Relaxed point defects in TlTb5Te4 (I4/m)

Each is one defect in a periodic cell, named by the atoms that it adds and removes. Nearby atoms may have rearranged, and its site needn't be the most stable one. Unless it was free, the lattice is the bulk crystal's, which may come from another functional.

One interstitial B atom (BTb35Te28Tl7), relaxed in r2SCAN+rVV10 with the lattice free:
71
Lattice="0.0382 -9.7901 -0.0159 9.7475 -0.0383 0.041 -14.4729 -14.5924 21.4688" pbc="T T T"
Tl 0.077 -9.776 0.019
Te 4 -7.83 0.028
Tb 1.015 -6.935 0.005
Te 2.003 -3.943 0.021
Tb 6.99 -8.85 0.064
Te 7.884 -5.851 0.054
Tb 8.859 -2.865 0.079
Tb 5.914 -11.846 3.056
Te 3.032 -10.732 3.066
Tb 0.075 -9.776 3.083
Te 6.866 -8.859 3.122
Tb 3.977 -7.748 3.102
Te 0.999 -6.816 3.069
Tb -1.983 -5.829 3.085
Tl 4.93 -4.901 3.088
Tb 2.091 -3.921 3.095
Te -0.894 -2.94 3.1
Te 2.004 -13.74 6.149
Te -3.87 -11.704 6.106
Tb 2.899 -10.749 6.143
Tl 0.061 -9.781 6.148
Tb 1.008 -6.937 6.134
Te -1.88 -5.826 6.146
Tb -0.884 -12.627 6.154
Tb -2.781 -8.814 6.152
Te 3.991 -7.861 6.172
Tb 4.915 -4.906 6.161
Tb -1.975 -15.635 9.196
Tl -4.815 -14.661 9.173
Tb 2.095 -13.73 9.22
Te -0.883 -12.747 9.223
Tb -3.86 -11.817 9.19
Te 2.999 -10.749 9.223
Tb 0.049 -9.795 9.212
Te -2.905 -8.833 9.214
Tb -5.794 -7.721 9.205
Te 0.975 -6.831 9.193
Tb 1.004 -16.747 12.219
Tb -4.84 -14.674 12.226
Te -5.751 -17.626 12.289
Te -1.891 -15.627 12.273
Te -7.773 -13.704 12.283
Tb -0.91 -12.643 12.29
Te -3.894 -11.719 12.279
Tb -6.869 -10.715 12.251
Tl 0.035 -9.808 12.278
Tb -2.804 -8.833 12.273
Te -8.865 -16.634 15.147
Tb -9.652 -19.536 15.32
Tl -4.757 -14.62 15.302
Te -6.751 -10.737 15.338
Te -2.878 -18.601 15.352
Tb -5.832 -17.508 15.433
Tb -1.963 -15.637 15.368
Tb -7.691 -13.745 15.438
Te -0.904 -12.728 15.38
Tb -3.859 -11.774 15.366
B -6.455 -15.476 16.692
Tb -8.236 -16.468 18.129
Tb -10.49 -22.26 18.412
Te -3.73 -21.487 18.438
Tb -6.686 -20.433 18.423
Tl -9.476 -19.403 18.384
Tb -12.311 -18.535 18.395
Te -11.414 -15.524 18.395
Tb -4.771 -14.68 18.437
Te -5.451 -17.717 18.555
Te -7.696 -13.471 18.563
Te -8.598 -16.528 21.4
Tb -9.525 -19.462 21.479
Tb -11.592 -15.53 21.472
